Relaxed point defects in CrMg3N4 (I-42m)

Each is one defect in a periodic cell, named by the atoms that it adds and removes. Nearby atoms may have rearranged, and its site needn't be the most stable one. Unless it was free, the lattice is the bulk crystal's, which may come from another functional.

Li in place of one Mg atom (Cr10LiMg29N40, charge +1), loosely relaxed in r2SCAN+rVV10:
80
Lattice="-4.6197 0 8.937 -9.2395 4.6197 0 -6.9296 -6.9296 -4.4685" pbc="T T T"
Cr -16.164 -2.305 -4.445
N -12.57 -3.331 -3.5
N -15.147 -1.32 -3.45
Mg -11.534 -4.617 -2.265
Mg -6.928 -4.636 -2.202
Mg -13.807 -2.289 -2.208
Mg -9.256 -2.297 -2.232
Mg -11.564 0.023 -2.224
N -8.249 -5.643 -0.977
N -14.776 -3.594 -0.96
N -10.239 -3.623 -1.024
N -5.635 -3.595 -0.999
N -12.825 -0.985 -0.981
N -8.281 -0.982 -0.979
N -3.627 -0.994 -1.026
N -10.294 1.013 -0.941
Li -15.964 -2.149 -0.142
Cr -13.779 -4.601 -0.007
Cr -9.245 -4.641 -0.013
Mg -11.509 -2.3 -0.012
Mg -6.973 -2.315 -0.02
Cr -13.848 0.026 0.001
Cr -9.264 0.024 0.037
Cr -4.636 0.01 -0.033
Mg -11.587 2.342 0.023
Mg -6.926 2.292 -0.014
N -5.661 -0.987 0.943
N -10.279 -5.665 0.985
N -12.776 -3.592 0.992
N -8.264 -3.613 0.989
N -14.807 -0.953 1.009
N -8.246 1.038 1.018
N -3.614 1.007 0.956
N -12.846 1.062 1.013
N -10.269 3.634 1.017
N -10.255 -0.982 1.064
Mg -11.531 -4.603 2.231
Mg -13.862 -2.334 2.181
Mg -9.239 -2.311 2.245
Mg -4.744 -2.332 2.165
Mg -11.668 -0.07 2.175
Mg -16.208 -0.036 2.172
Mg -6.924 0.02 2.212
Mg -9.101 2.454 2.192
Mg -18.597 -2.237 2.291
Mg -2.339 0.013 2.251
N -17.196 -1.334 3.425
N -7.92 -1.299 3.438
N -3.48 -1.282 3.401
N -15.226 1.274 3.44
N -5.896 1.319 3.414
N -12.52 -5.901 3.498
N -15.148 -3.326 3.453
N -10.546 -3.303 3.495
N -12.592 -1.303 3.476
N -10.271 1.803 3.825
Cr -16.188 -2.336 4.448
Mg -13.995 -0.074 4.421
Cr -11.979 2.218 4.428
Mg -13.824 -4.593 4.492
Mg -9.236 -4.628 4.471
Cr -11.546 -2.284 4.473
Cr -6.95 -2.324 4.458
Mg -4.707 0.031 4.466
Mg -9.062 -0.043 4.566
N -10.286 2.362 5.03
N -10.532 -1.224 5.429
N -12.526 -3.284 5.501
N -7.962 -3.314 5.46
N -15.228 -1.33 5.479
N -5.95 -1.322 5.466
N -12.791 1.231 5.519
N -7.79 1.276 5.49
Mg -9.268 -2.303 6.692
Mg -11.593 -0.001 6.7
Mg -9.076 2.193 6.746
Mg -6.87 -0.018 6.751
Mg -13.965 2.323 6.773
N -10.271 1.019 7.892
N -12.863 3.586 7.949
